Relaxed point defects in Te4InMg2Na (I-42m)

Each is one defect in a periodic cell, named by the atoms that it adds and removes. Nearby atoms may have rearranged, and its site needn't be the most stable one. Unless it was free, the lattice is the bulk crystal's, which may come from another functional.

Na in place of one Te atom (In6Mg12Na7Te23, charge +3), relaxed in r2SCAN+rVV10:
48
Lattice="-10.0858 3.3619 -6.2575 -3.3619 10.0858 6.2575 3.3619 10.0858 -6.2575" pbc="T T T"
Mg -6.631 10 -9.488
Mg -7.43 17.441 -8.972
Mg -2.667 12.596 -8.806
Na -5.2 14.901 -8.109
Te -8.332 8.442 -7.857
Te -8.441 15.145 -7.894
Te -5.068 11.696 -7.83
In -9.972 10.134 -6.361
In -3.398 10.036 -6.2
In -3.315 16.778 -6.236
Na -6.854 6.596 -5.921
Na -6.942 13.267 -5.9
Te -8.359 18.498 -4.827
Te -1.779 11.772 -4.733
Te -5.004 15.237 -4.671
Te -4.936 8.454 -4.556
Te 1.827 8.537 -4.598
Te -8.663 11.537 -4.352
Mg -0.037 10.179 -3.266
Mg -3.347 13.507 -3.187
Mg -6.756 16.903 -3.177
Mg -3.275 6.713 -3.131
Mg -6.644 10.105 -3.12
Mg -10.061 13.635 -3.147
Te -8.242 8.042 -1.95
Te -5.272 5.086 -1.869
Te -11.826 11.846 -1.831
Te -1.522 15.086 -1.751
Te -5.143 18.718 -1.754
Te -1.482 8.342 -1.743
Te -5.13 11.955 -1.715
Te -8.367 15.217 -1.595
In -0.448 19.752 -0.549
Na -9.899 10.059 -0.328
Na -3.369 3.385 -0.162
Na -3.264 10.177 -0.209
In -6.657 13.604 -0.076
Na -3.372 16.871 -0.115
In 0.002 13.499 -0.021
Te -1.703 5.199 1.368
Te -5.065 8.39 1.437
Te -8.286 11.827 1.379
Te -1.586 11.897 1.563
Te -5.058 15.1 1.628
Mg -3.388 6.754 2.92
Mg -6.737 10.073 2.857
Mg -3.249 13.541 3.058
Te -5.009 11.723 4.381

Na in place of one Te atom (In6Mg12Na7Te23, charge -1), relaxed in r2SCAN+rVV10:
48
Lattice="-10.0858 3.3619 -6.2575 -3.3619 10.0858 6.2575 3.3619 10.0858 -6.2575" pbc="T T T"
Na -6.438 13.639 -9.787
Mg -6.801 10.073 -9.495
Te -4.921 11.687 -8.003
Te -8.422 15.2 -8.037
Te -8.377 8.34 -7.936
In -9.968 9.911 -6.256
Na -6.68 13.448 -6.267
In -3.538 9.946 -6.247
Na 0.13 13.189 -6.003
Na -7.227 6.217 -5.922
Te 1.791 8.49 -4.84
Te -8.369 11.603 -4.669
Te -8.509 18.42 -4.74
Te -5.134 8.292 -4.598
Te -4.968 15.226 -4.583
Te -1.919 11.477 -4.532
Mg -10.032 13.384 -3.275
Mg 0.04 9.909 -3.177
Mg -6.829 16.819 -3.18
Mg -3.315 6.747 -3.068
Mg -3.433 13.38 -3.12
Mg -6.684 10.067 -3.047
Mg -9.383 6.541 -2.884
Mg -6.865 4.103 -2.828
Te -1.711 1.727 -1.924
Te -11.854 11.829 -1.943
Te -1.498 14.948 -1.848
Te -5.246 18.646 -1.768
Te -8.477 15.124 -1.671
Te -1.521 8.263 -1.522
Te -5.192 11.894 -1.522
Te -4.859 5.234 -1.25
Te -8.237 8.527 -1.304
Na -3.261 16.882 -0.37
In -13.047 13.951 -0.291
In 0.011 13.397 -0.094
In -6.844 13.591 0.021
Na -3.439 9.997 0.093
Na -10.213 10.402 0.068
In -6.609 6.852 0.223
Te -5.1 15.259 1.47
Te -1.591 11.863 1.575
Te -1.19 4.81 1.744
Te -8.61 12.315 1.766
Te -5.144 8.369 1.979
Mg -3.13 6.528 2.942
Mg -6.973 10.34 3.016
Mg -3.43 13.554 2.962

Na in place of one In atom (In5Mg12Na7Te24, charge -2), relaxed in r2SCAN+rVV10:
48
Lattice="-10.0858 3.3619 -6.2575 -3.3619 10.0858 6.2575 3.3619 10.0858 -6.2575" pbc="T T T"
Mg -6.829 10.064 -9.315
Te -8.517 8.357 -7.877
Te -4.861 11.593 -7.938
Te -8.555 15.292 -7.942
Na -6.672 13.479 -6.524
Na -6.762 6.558 -6.196
In -10.063 10.002 -6.249
In -3.354 10.021 -6.223
Na 0.099 13.218 -6.193
Te -8.347 11.665 -4.77
Te -4.992 15.181 -4.674
Te -4.978 8.421 -4.589
Te -8.52 18.449 -4.594
Te -1.798 11.593 -4.51
Te -8.435 4.973 -4.381
Te 1.731 8.486 -4.396
Mg -10.046 13.346 -3.279
Mg -6.719 16.835 -3.186
Mg -3.342 6.702 -3.08
Mg -6.704 10.093 -3.134
Mg -3.374 13.464 -3.139
Mg -6.664 3.458 -3.043
Mg -9.951 6.748 -3.044
Mg -0.038 9.963 -2.998
Te -11.81 11.869 -1.879
Te -8.331 15.039 -1.777
Te -1.582 15.075 -1.715
Te -5.119 18.59 -1.698
Te -5.116 11.866 -1.627
Te -4.991 5.087 -1.485
Te -1.697 8.298 -1.464
Te -8.288 8.429 -1.527
Na -10.259 10.192 -0.066
Na 0.006 0.028 -0.008
In -6.686 6.729 0.008
In -6.756 13.516 -0.046
In -0.02 13.497 -0.008
Na -3.191 16.982 -0.047
Na -3.444 10.122 0.202
Te -8.421 11.944 1.541
Te -5.122 15.2 1.489
Te -1.532 5.012 1.643
Te -1.569 11.925 1.661
Te -5.203 8.278 1.75
Mg -6.806 10.224 3.047
Mg -3.5 13.495 3.04
Mg -3.24 6.708 3.059
Te -5.018 11.722 4.393

Mg in place of one Te atom (In6Mg13Na6Te23, charge +2), relaxed in r2SCAN+rVV10:
48
Lattice="-10.0858 3.3619 -6.2575 -3.3619 10.0858 6.2575 3.3619 10.0858 -6.2575" pbc="T T T"
Mg -6.623 13.528 -9.567
Mg -6.8 9.908 -9.489
Mg -2.9 13.056 -9.163
Mg -7.177 17.325 -9.155
Te -8.419 15.121 -8.058
Te -5.043 11.726 -8.035
Te -8.353 8.358 -7.763
In -9.984 10.141 -6.359
In -3.409 16.806 -6.257
In -3.325 10.05 -6.206
In -10.113 16.837 -6.189
In -9.643 3.727 -6.12
Na -6.66 13.504 -6.07
Na -7.03 6.431 -5.672
Te -1.739 11.784 -4.753
Te 1.801 8.438 -4.738
Te -4.998 8.519 -4.654
Te -8.381 18.423 -4.734
Te -8.492 11.724 -4.615
Te -4.942 15.3 -4.5
Mg -0.083 10.008 -3.341
Mg -3.29 6.792 -3.213
Mg -6.681 10.199 -3.174
Mg -3.307 13.468 -3.154
Mg -10.026 13.488 -3.076
Mg -6.821 16.832 -3.048
Te -5.2 5.219 -1.815
Te -8.249 8.25 -1.848
Te -1.406 14.993 -1.782
Te -5.186 18.724 -1.773
Te -1.423 1.59 -1.655
Te -1.564 8.366 -1.688
Te -5.114 11.956 -1.689
Te -11.806 11.934 -1.629
Te -8.446 15.185 -1.469
Na -3.347 16.806 -0.323
Na -3.313 3.411 -0.246
Na -9.962 10.119 -0.155
Na -3.367 10.142 -0.061
In -6.641 13.606 -0.031
Te -1.71 5.286 1.442
Te -8.128 11.787 1.512
Te -5.128 8.337 1.561
Te -1.56 11.834 1.634
Te -5.001 15.159 1.601
Mg -3.311 6.894 3.085
Mg -6.557 10.125 3.128
Mg -3.306 13.504 3.119

Mg in place of one Te atom (In6Mg13Na6Te23, charge +4), relaxed in r2SCAN+rVV10:
48
Lattice="-10.0858 3.3619 -6.2575 -3.3619 10.0858 6.2575 3.3619 10.0858 -6.2575" pbc="T T T"
Mg -6.627 9.825 -9.465
Mg -6.925 13.22 -9.004
Mg -7.201 17.368 -9.013
Mg -2.844 12.981 -8.937
Te -5.041 11.662 -7.885
Te -8.448 15.149 -7.917
Te -8.33 8.379 -7.841
In -9.926 10.14 -6.369
In -3.395 16.826 -6.196
In -10.163 16.894 -6.092
In -3.275 9.998 -6.03
Na -6.861 6.627 -5.8
Na -6.56 13.515 -5.738
Te -8.298 18.402 -4.753
Te 1.8 8.486 -4.688
Te -1.791 11.906 -4.721
Te -8.515 11.691 -4.557
Te -4.963 8.538 -4.486
Te -4.869 15.402 -4.348
Mg -0.174 10.221 -3.28
Mg -9.992 13.594 -3.156
Mg -3.281 6.752 -3.127
Mg -6.702 10.216 -3.079
Mg -3.327 13.512 -3.022
Mg -6.796 16.874 -2.961
Te -1.621 1.668 -1.778
Te -5.243 5.24 -1.779
Te -8.222 8.216 -1.821
Te -11.717 11.762 -1.84
Te -1.459 8.34 -1.743
Te -1.373 15.05 -1.728
Te -5.168 18.767 -1.68
Te -5.138 11.97 -1.623
Te -8.441 15.19 -1.477
In -0.346 19.733 -0.691
Na -3.467 16.7 -0.306
Na -3.4 3.484 -0.195
Na -9.905 10.065 -0.164
Na -3.348 10.06 -0.194
In -6.678 13.605 0.005
Te -1.58 5.15 1.374
Te -8.293 11.861 1.499
Te -5.087 8.377 1.569
Te -1.624 11.79 1.574
Te -5.047 15.116 1.668
Mg -3.296 6.718 2.867
Mg -6.728 10.121 2.959
Mg -3.25 13.506 3.055

Mg in place of one Te atom (In6Mg13Na6Te23, charge +3, atomic moments summing to 0.4 μB), relaxed in r2SCAN+rVV10:
48
Lattice="-10.0858 3.3619 -6.2575 -3.3619 10.0858 6.2575 3.3619 10.0858 -6.2575" pbc="T T T"
Mg -6.712 9.863 -9.461
Mg -6.716 13.432 -9.486
Mg -2.818 13.013 -9.066
Mg -7.205 17.393 -9.085
Te -5.041 11.741 -8.031
Te -8.398 15.129 -8.046
Te -8.353 8.389 -7.777
In -9.968 10.177 -6.352
In -3.299 10.044 -6.173
In -10.128 16.847 -6.166
In -3.406 16.815 -6.247
Na -6.635 13.506 -6.017
Na -6.926 6.552 -5.754
Te -1.738 11.847 -4.793
Te -8.351 18.415 -4.759
Te 1.705 8.376 -4.683
Te -4.969 8.558 -4.605
Te -8.493 11.739 -4.588
Te -4.925 15.322 -4.476
Mg -0.139 10.125 -3.305
Mg -3.272 6.796 -3.204
Mg -6.682 10.225 -3.146
Mg -10.003 13.535 -3.078
Mg -3.311 13.477 -3.149
Mg -6.813 16.834 -3.044
Te -8.224 8.245 -1.86
Te -5.221 5.259 -1.843
Te -1.39 14.988 -1.784
Te -5.193 18.739 -1.773
Te -1.499 1.639 -1.677
Te -1.537 8.377 -1.706
Te -11.748 11.857 -1.655
Te -5.097 11.964 -1.678
Te -8.418 15.185 -1.462
Na -3.415 16.74 -0.393
Na -3.339 3.511 -0.242
Na -9.872 10.085 -0.122
Na -3.357 10.124 -0.099
In -13.393 13.43 -0.097
In -6.607 13.615 -0.021
Te -1.675 5.289 1.431
Te -8.118 11.818 1.514
Te -5.109 8.35 1.555
Te -1.569 11.812 1.623
Te -4.982 15.156 1.629
Mg -3.32 6.856 3.039
Mg -6.591 10.105 3.082
Mg -3.257 13.512 3.101

In in place of one Te atom (In7Mg12Na6Te23, charge +1), relaxed in r2SCAN+rVV10:
48
Lattice="-10.0858 3.3619 -6.2575 -3.3619 10.0858 6.2575 3.3619 10.0858 -6.2575" pbc="T T T"
In -5.933 14.164 -9.735
Mg -6.708 10.017 -9.405
Mg -7.126 17.33 -9.054
Mg -2.952 13.104 -8.98
Te -8.42 8.369 -7.899
Te -8.514 15.255 -7.923
Te -4.909 11.549 -7.826
In -9.597 3.967 -6.509
In -9.996 10.079 -6.359
Na -6.689 13.46 -6.279
In -3.336 9.871 -6.187
Na -0.003 13.305 -6.246
In -3.418 16.768 -6.225
Na -7.116 6.351 -5.926
Te -8.435 11.664 -4.681
Te -8.416 18.455 -4.693
Te -5.06 8.327 -4.645
Te 2.156 8.792 -4.569
Te -1.829 11.604 -4.592
Te -5.004 15.204 -4.578
Mg -3.319 6.71 -3.172
Mg -6.658 10.111 -3.201
Mg 0.043 10.056 -3.218
Mg -10.043 13.418 -3.207
Mg -3.369 13.447 -3.123
Mg -6.789 16.814 -3.092
Te -1.661 1.644 -1.841
Te -11.88 11.897 -1.819
Te -8.256 8.314 -1.719
Te -1.524 8.308 -1.727
Te -5.142 11.877 -1.661
Te -1.575 15.084 -1.714
Te -5.073 18.534 -1.68
Te -5.079 5.153 -1.601
Te -8.45 15.108 -1.603
Na -10.093 10.195 -0.162
Na -3.3 10.099 -0.072
In -6.705 13.561 -0.066
In -0.065 13.528 0.038
Na -3.083 17.043 0.039
Te -1.677 5.197 1.476
Te -5.163 8.358 1.529
Te -8.317 11.881 1.528
Te -5.056 15.192 1.491
Te -1.592 11.875 1.635
Mg -3.404 6.804 3.019
Mg -6.746 10.086 3.025
Mg -3.433 13.513 3.024

In in place of one Te atom (In7Mg12Na6Te23, charge +3), relaxed in r2SCAN+rVV10:
48
Lattice="-10.0858 3.3619 -6.2575 -3.3619 10.0858 6.2575 3.3619 10.0858 -6.2575" pbc="T T T"
In -6.062 14.081 -9.759
Mg -6.623 9.898 -9.408
Mg -7.185 17.381 -9.072
Mg -2.878 13.019 -8.989
Te -8.433 15.193 -7.968
Te -5.028 11.693 -7.895
Te -8.303 8.377 -7.787
In -9.914 10.154 -6.343
In -3.322 10.061 -6.167
In -3.458 16.777 -6.223
In -10.1 16.875 -6.228
Na -6.736 13.462 -6.076
Na -6.926 6.569 -5.661
Te -1.782 11.841 -4.697
Te -8.351 18.418 -4.729
Te 1.936 8.582 -4.577
Te -4.935 8.544 -4.539
Te -8.5 11.696 -4.512
Te -5.007 15.266 -4.508
Mg -0.071 10.21 -3.272
Mg -3.274 6.789 -3.121
Mg -6.636 10.215 -3.095
Mg -3.352 13.526 -3.091
Mg -9.982 13.63 -3.148
Mg -6.784 16.848 -3.013
Te -11.729 11.762 -1.89
Te -1.586 1.639 -1.798
Te -5.21 5.234 -1.763
Te -8.222 8.246 -1.839
Te -1.426 8.358 -1.739
Te -1.48 15.106 -1.708
Te -5.119 18.672 -1.661
Te -5.103 11.972 -1.604
Te -8.444 15.218 -1.437
In -0.337 19.704 -0.656
Na -3.402 3.407 -0.195
Na -9.949 10.064 -0.153
Na -3.323 10.051 -0.15
In -6.675 13.6 0.004
Na -3.36 16.816 -0.043
Te -1.624 5.168 1.351
Te -5.149 8.343 1.531
Te -8.283 11.844 1.499
Te -1.579 11.834 1.551
Te -5.062 15.09 1.715
Mg -3.362 6.705 2.871
Mg -6.745 10.084 2.984
Mg -3.206 13.512 3.074

In in place of one Te atom (In7Mg12Na6Te23, charge -1), relaxed in r2SCAN+rVV10:
48
Lattice="-10.0858 3.3619 -6.2575 -3.3619 10.0858 6.2575 3.3619 10.0858 -6.2575" pbc="T T T"
In -5.576 14.591 -10.17
Mg -3.263 13.256 -9.402
Mg -6.919 16.91 -9.438
Mg -6.683 10.14 -9.245
Te -8.495 8.425 -7.877
Te -4.773 11.528 -7.762
Te -8.616 15.413 -7.768
Na -6.681 13.476 -6.517
In -3.466 16.744 -6.348
Na -6.896 20.205 -6.309
Na -0.013 13.222 -6.225
In -3.358 9.854 -6.106
Na -7.11 6.373 -5.993
Te -8.387 11.693 -4.728
Te -5.085 8.28 -4.552
Te -5.044 15.18 -4.629
Te -1.82 11.576 -4.485
Te -8.529 18.432 -4.507
Te 2.279 8.961 -4.395
Mg -10.042 13.375 -3.216
Mg -0.134 16.784 -3.216
Mg -3.425 20.048 -3.18
Mg -3.386 6.636 -3.06
Mg -6.737 10.059 -3.132
Mg 0.124 10.165 -3.057
Mg -3.379 13.49 -3.117
Mg -6.769 16.774 -3.058
Te -11.886 11.789 -1.904
Te -8.402 8.348 -1.676
Te -1.529 8.308 -1.733
Te -5.124 11.848 -1.672
Te -5.115 5.015 -1.584
Te -8.428 15.028 -1.581
Te -1.722 15.153 -1.555
Te -5.057 18.422 -1.542
In -12.88 13.966 -0.33
In 0.005 6.723 -0.02
Na -3.319 10.056 -0.023
In -6.714 13.449 -0.019
In -0.157 13.535 0.141
Na -3.032 17.151 0.356
Te -1.732 5.175 1.518
Te -5.212 8.272 1.515
Te -8.279 11.737 1.538
Te -5.111 15.138 1.555
Te -1.679 11.857 1.752
Mg -3.516 13.481 3.129
Te -5.053 11.606 4.455

Mg in place of one Na atom (In12Mg25Na11Te48, charge +1), relaxed in r2SCAN+rVV10:
96
Lattice="10.0858 10.0858 6.2575 10.0858 -10.0858 -6.2575 -6.7239 6.7239 -12.5151" pbc="T T T"
Te 4.951 -1.778 -17.145
Mg 3.388 -0.019 -15.655
Te -1.522 1.526 -14.177
Te 5.114 1.597 -14.176
In 6.684 -0.034 -12.564
Mg 3.359 -3.36 -12.514
In 0.025 -0.024 -12.454
Na -3.317 3.321 -12.539
Na 10.007 3.3 -12.464
Na 3.352 3.379 -12.527
In -0.014 6.739 -12.504
Te 5.017 -1.695 -10.945
Te -1.622 5.133 -10.855
Te 11.842 5.117 -10.896
Te 5.122 5.154 -10.869
Te 1.586 8.324 -10.853
Te 8.319 -5.109 -10.846
Te 8.224 1.508 -10.823
Te 1.602 1.606 -10.84
Te 8.337 8.322 -10.84
Mg 6.7 -3.386 -9.366
Mg 3.331 -0.011 -9.362
Mg 10.068 -0.038 -9.378
Mg -0.016 3.388 -9.371
Mg 6.68 3.364 -9.387
Mg 13.427 3.382 -9.4
Mg -3.376 6.748 -9.392
Mg 3.358 6.74 -9.373
Mg 10.104 6.701 -9.403
Mg 0.006 10.1 -9.384
Mg 6.721 10.071 -9.369
Te 8.459 -1.784 -7.895
Te 4.951 1.742 -7.904
Te 11.692 1.756 -7.934
Te 1.772 4.955 -7.907
Te 8.486 4.966 -7.934
Te -1.764 8.476 -7.907
Te 4.945 8.507 -7.883
Te 1.749 11.697 -7.883
Te 15.116 5.053 -7.814
Te 11.774 8.395 -7.817
Na 6.733 -6.732 -6.254
In 10.073 -3.389 -6.252
Na 13.449 -0.02 -6.259
In 3.345 3.344 -6.252
In 10.115 3.385 -6.324
Na 6.711 6.719 -6.264
In 3.357 -3.355 -6.214
Na 6.754 0.03 -6.217
In 16.777 3.387 -6.186
Na 0.023 6.726 -6.247
In 3.353 10.111 -6.239
Te 11.773 5.053 -4.699
Te 8.49 -4.985 -4.581
Te 4.974 -1.768 -4.591
Te 11.66 -1.776 -4.611
Te 1.756 1.753 -4.601
Te 8.571 1.834 -4.599
Te 15.189 1.761 -4.585
Te 4.95 4.945 -4.618
Te 1.777 8.496 -4.591
Te 8.482 8.482 -4.588
Te 4.963 11.712 -4.591
Mg 6.744 -3.36 -3.118
Mg 13.454 -3.356 -3.148
Mg 3.369 0.001 -3.123
Mg 10.102 0.007 -3.119
Mg 16.809 -0.022 -3.116
Mg 0.007 3.352 -3.116
Mg 6.734 3.377 -3.139
Mg 13.466 3.383 -3.111
Mg 3.369 6.716 -3.128
Mg 10.1 6.749 -3.116
Mg 6.702 10.096 -3.115
Te 5.143 1.605 -1.667
Te 11.867 1.617 -1.653
Te 18.573 1.586 -1.656
Te 1.593 5.128 -1.65
Te 8.351 5.126 -1.668
Te 5.14 8.306 -1.65
Te 1.617 -1.613 -1.648
Te 8.312 -1.57 -1.648
Te 15.036 -1.604 -1.639
Te 15.03 5.135 -1.62
Te 11.845 8.319 -1.617
Te 8.246 11.922 -1.649
In 13.463 0.012 0.005
Na 3.377 3.369 -0.013
Na 10.095 3.363 0.013
In 6.748 6.721 -0.006
Na 10.041 10.114 -0.009
Te 5.14 5.132 1.642
Te 11.857 5.124 1.681
Te 8.325 8.317 1.653
Mg 10.078 6.721 3.146
In 10.09 10.067 6.227

In in place of one Mg atom (In13Mg23Na12Te48, charge +1), relaxed in r2SCAN+rVV10:
96
Lattice="10.0858 10.0858 6.2575 10.0858 -10.0858 -6.2575 -6.7239 6.7239 -12.5151" pbc="T T T"
Te 4.95 -1.767 -17.166
In 3.361 0.008 -15.643
Te -1.593 1.602 -14.178
Te 1.589 -1.587 -14.125
Te 5.13 1.596 -14.118
In 6.751 -0.066 -12.464
In -0.034 0.068 -12.469
Na -3.373 3.378 -12.519
Na 3.337 3.39 -12.474
Na 10.083 3.352 -12.527
Te 8.314 -5.131 -10.87
Te 8.309 1.593 -10.867
Te -1.603 5.142 -10.87
Te 5.142 5.128 -10.863
Te 11.85 5.133 -10.861
Te 1.599 8.32 -10.862
Te 8.312 8.327 -10.866
Te 5.113 -1.609 -10.844
Te 1.6 1.607 -10.842
Mg 6.724 -3.382 -9.379
Mg 3.361 0.003 -9.363
Mg 10.09 -0.007 -9.391
Mg 13.449 3.349 -9.391
Mg -0.009 3.38 -9.369
Mg 6.723 3.364 -9.375
Mg 3.369 6.728 -9.384
Mg 10.062 6.715 -9.429
Mg 0.018 10.09 -9.386
Mg 6.71 10.089 -9.389
Mg -3.351 6.703 -9.347
Te 4.951 -4.952 -7.9
Te 1.773 -1.771 -7.909
Te 8.487 -1.78 -7.904
Te -1.766 1.769 -7.906
Te 4.962 1.765 -7.905
Te 11.672 1.77 -7.919
Te 1.776 4.961 -7.909
Te 8.505 4.966 -7.914
Te 15.205 4.953 -7.912
Te -1.767 8.493 -7.914
Te 4.961 8.495 -7.908
Te 1.775 11.684 -7.907
In 10.153 -3.34 -6.313
Na 0.009 0 -6.266
Na 6.725 -0.003 -6.258
Na 13.451 0.008 -6.276
In 3.371 3.365 -6.261
In 10.083 3.357 -6.26
Na 6.731 6.729 -6.271
In 3.369 10.089 -6.261
Na 0.013 6.72 -6.247
Na 13.466 6.694 -6.233
Te 8.491 -4.951 -4.654
Te 4.964 -1.777 -4.611
Te 11.679 -1.77 -4.608
Te 1.78 1.764 -4.617
Te 8.49 1.764 -4.616
Te 15.205 1.773 -4.604
Te 4.97 4.953 -4.618
Te 11.667 4.958 -4.611
Te 1.775 8.497 -4.609
Te 8.503 8.49 -4.619
Te 4.961 11.683 -4.613
Mg 13.468 -3.353 -3.174
Mg 0.006 3.356 -3.161
Mg 3.385 6.731 -3.153
Mg 6.713 -3.332 -3.095
Mg 3.367 0 -3.139
Mg 10.083 0.011 -3.134
Mg 16.792 -0.015 -3.15
Mg 6.728 3.359 -3.135
Mg 13.441 3.369 -3.129
Mg 10.09 6.725 -3.124
Mg 6.729 10.093 -3.135
Te 8.33 -1.594 -1.65
Te 5.131 1.585 -1.656
Te 11.853 1.594 -1.658
Te 18.56 1.606 -1.681
Te 1.612 5.116 -1.682
Te 8.324 5.127 -1.661
Te 5.139 8.32 -1.658
Te 1.593 -1.576 -1.649
Te 15.029 -1.607 -1.649
In 20.105 -0.024 -0.052
In 6.729 0.013 0.005
In 13.437 0.001 -0.008
Na 16.782 3.334 -0.03
Na 3.397 3.385 -0.038
Na 10.092 3.366 -0.005
In 6.739 6.726 -0.014
In 13.44 6.723 0.003
In 6.724 13.438 0.003
Te 8.322 8.319 1.644
Te 5.136 5.121 1.65
Te 11.854 5.138 1.656
Mg 10.083 6.728 3.128

Mg in place of one In atom (In11Mg25Na12Te48, charge -1), relaxed in r2SCAN+rVV10:
96
Lattice="10.0858 10.0858 6.2575 10.0858 -10.0858 -6.2575 -6.7239 6.7239 -12.5151" pbc="T T T"
Te 4.934 -1.791 -17.129
Mg 3.423 -0.032 -15.659
Te 5.131 -5.132 -14.191
Te 5.135 1.615 -14.15
Na 3.361 -3.36 -12.537
In 6.736 0.007 -12.524
Na 3.359 3.357 -12.508
Na 10.123 3.397 -12.508
In -0.029 6.719 -12.513
In 6.744 6.72 -12.51
Te 8.316 -5.116 -10.894
Te 5.133 -1.587 -10.864
Te 1.583 1.589 -10.863
Te 8.326 1.598 -10.871
Te -1.61 5.133 -10.851
Te 5.131 5.128 -10.86
Te 11.87 5.148 -10.878
Te 1.581 8.31 -10.864
Te 8.327 8.298 -10.842
Mg 6.722 -3.375 -9.392
Mg 3.354 -0.001 -9.387
Mg 10.083 -0.003 -9.383
Mg -0.019 3.361 -9.393
Mg 6.725 3.354 -9.38
Mg 13.383 3.391 -9.405
Mg 3.357 6.723 -9.385
Mg 10.118 6.659 -9.399
Mg -3.39 6.782 -9.405
Mg 0.004 10.1 -9.381
Mg 6.734 10.076 -9.387
Te 8.517 -8.513 -7.908
Te 8.495 -1.783 -7.91
Te 11.676 1.745 -7.886
Te 4.949 1.764 -7.905
Te 1.765 4.947 -7.918
Te 8.467 4.955 -7.883
Te -1.741 8.495 -7.894
Te 4.951 8.491 -7.904
Te 11.669 8.5 -7.922
Te 1.784 11.687 -7.928
Te 8.485 11.679 -7.894
In 10.088 -3.391 -6.255
Na 6.731 -0.004 -6.264
Na 13.447 -0.018 -6.262
In 10.074 3.35 -6.256
In 16.784 3.38 -6.27
Na 0.009 6.721 -6.265
In 3.356 10.1 -6.258
In 10.089 10.071 -6.272
Na 6.676 13.468 -6.278
In 3.339 3.346 -6.246
Na 6.705 6.717 -6.242
Te 8.504 -4.969 -4.586
Te 4.979 -1.776 -4.624
Te 11.676 -1.78 -4.605
Te 1.769 1.764 -4.6
Te 8.484 1.762 -4.587
Te 15.191 1.766 -4.63
Te 4.939 4.944 -4.6
Te 11.668 4.957 -4.605
Te 1.77 8.49 -4.604
Te 8.485 8.493 -4.605
Te 4.934 11.681 -4.589
Mg 6.725 -3.381 -3.13
Mg 13.461 -3.36 -3.124
Mg 3.333 -0.061 -3.116
Mg 10.084 -0.013 -3.12
Mg 16.835 0.062 -3.113
Mg -0.056 3.333 -3.119
Mg 6.707 3.356 -3.112
Mg 13.449 3.361 -3.132
Mg 3.351 6.714 -3.116
Mg 10.072 6.723 -3.123
Mg 6.708 10.089 -3.134
Te 15.05 -1.581 -1.667
Te 5.114 1.581 -1.664
Te 1.586 5.114 -1.663
Te 5.131 8.307 -1.653
Te 8.303 11.854 -1.652
Te 1.579 -1.574 -1.643
Te 8.309 -1.6 -1.642
Te 11.856 1.587 -1.649
Te 8.308 5.129 -1.644
Te 15.051 5.114 -1.641
Te 11.858 8.305 -1.646
Mg 0.001 0 -0.002
Na 3.328 3.323 0.029
Na 16.853 3.312 -0.012
Na 10.08 3.352 -0.002
In 6.731 6.737 0.021
In 13.459 6.705 0.009
Na 10.07 10.078 0.006
Te 5.127 5.127 1.64
Te 11.853 5.104 1.639
Te 8.306 8.307 1.668
Mg 10.147 6.757 3.147

Na in place of one Mg atom (In12Mg23Na13Te48, charge -1), relaxed in r2SCAN+rVV10:
96
Lattice="10.0858 10.0858 6.2575 10.0858 -10.0858 -6.2575 -6.7239 6.7239 -12.5151" pbc="T T T"
Te 5.095 -1.864 -17.184
Na 3.372 -0.007 -15.624
Te 5.147 -5.142 -14.165
Te 5.233 1.737 -14.102
Na 3.38 -3.356 -12.519
In 6.75 0.08 -12.533
Na 3.349 3.34 -12.483
Na 10.108 3.376 -12.513
In -6.638 6.701 -12.497
In 0 6.712 -12.52
Te 8.317 -5.134 -10.858
Te 5.158 -1.562 -10.892
Te 1.557 1.542 -10.87
Te -1.555 5.079 -10.872
Te 5.118 5.143 -10.851
Te 11.864 5.138 -10.863
Te 1.581 8.318 -10.863
Te 8.301 8.317 -10.871
Te 8.363 1.621 -10.839
Mg 6.718 -3.338 -9.403
Mg 3.362 -0.014 -9.412
Mg 10.103 0.026 -9.383
Mg 0.014 3.325 -9.385
Mg 6.708 3.35 -9.395
Mg 13.439 3.376 -9.378
Mg -3.321 6.683 -9.411
Mg 3.347 6.728 -9.384
Mg 10.046 6.697 -9.374
Mg -0.022 10.081 -9.385
Mg 6.726 10.089 -9.38
Te 8.482 -1.714 -7.955
Te 8.539 -8.512 -7.884
Te 4.931 1.768 -7.914
Te 11.698 1.769 -7.887
Te 8.447 4.926 -7.899
Te 1.755 4.955 -7.907
Te -1.77 8.496 -7.903
Te 4.947 8.492 -7.905
Te 1.762 11.673 -7.915
Te 8.491 11.666 -7.9
Te 11.577 8.359 -7.84
In 3.371 -3.365 -6.263
Na 6.713 0.013 -6.269
In 3.347 3.36 -6.253
In 10.085 3.369 -6.261
Na -0.016 6.733 -6.266
In 10.05 9.995 -6.262
In 3.353 10.085 -6.253
Na 6.725 13.417 -6.258
In 10.009 -3.329 -6.244
Na 13.447 -0.004 -6.231
In 16.806 3.362 -6.25
Na 6.708 6.716 -6.247
Te 8.375 -4.873 -4.675
Te 11.675 -1.766 -4.61
Te 4.929 -1.74 -4.615
Te 1.751 1.777 -4.595
Te 8.497 1.766 -4.606
Te 15.228 1.761 -4.594
Te 11.683 4.947 -4.602
Te 4.935 4.955 -4.591
Te 1.761 8.492 -4.605
Te 4.939 11.677 -4.595
Te 8.429 8.475 -4.546
Mg 6.701 -3.346 -3.146
Mg 13.49 -3.309 -3.1
Mg 3.348 0.003 -3.123
Mg 10.088 -0.015 -3.129
Mg 16.849 0.028 -3.11
Mg -0.004 3.375 -3.097
Mg 6.725 3.361 -3.132
Mg 13.445 3.354 -3.132
Mg 3.337 6.723 -3.111
Mg 10.08 6.714 -3.13
Mg 6.691 10.085 -3.097
Te 5.139 1.593 -1.663
Te 11.846 1.592 -1.656
Te 15.033 5.136 -1.681
Te 11.856 8.309 -1.659
Te 8.318 -1.597 -1.644
Te 15.088 -1.545 -1.637
Te 8.314 5.125 -1.643
Te 1.563 5.168 -1.635
Te 5.107 8.311 -1.631
Te 8.312 11.845 -1.638
In 13.439 0.002 0.002
Na 10.078 3.348 -0.002
Na 3.354 3.376 -0.024
Na 16.809 3.359 -0.028
In 6.715 6.718 0.009
Na 10.094 10.075 0.003
Te 11.853 5.115 1.633
Te 5.128 5.142 1.651
Te 8.313 8.316 1.652
Mg 10.081 6.703 3.109
Te 11.689 8.435 4.567
